Relaxed crystal structures

MgMn2SnO6 (R3), relaxed in r2SCAN+U:
{"group": "R3", "cell": {"a": 5.167, "c": 14.057}, "sites": [["Mg", "3a", 0, 0, 0], ["Mn", "3a", 0, 0, 0.2036], ["Mn", "3a", 0, 0, 0.7166], ["Sn", "3a", 0, 0, 0.5102], ["O", "9b", 0.0053, 0.2922, 0.1134], ["O", "9b", 0.0338, 0.6954, 0.2724]]}
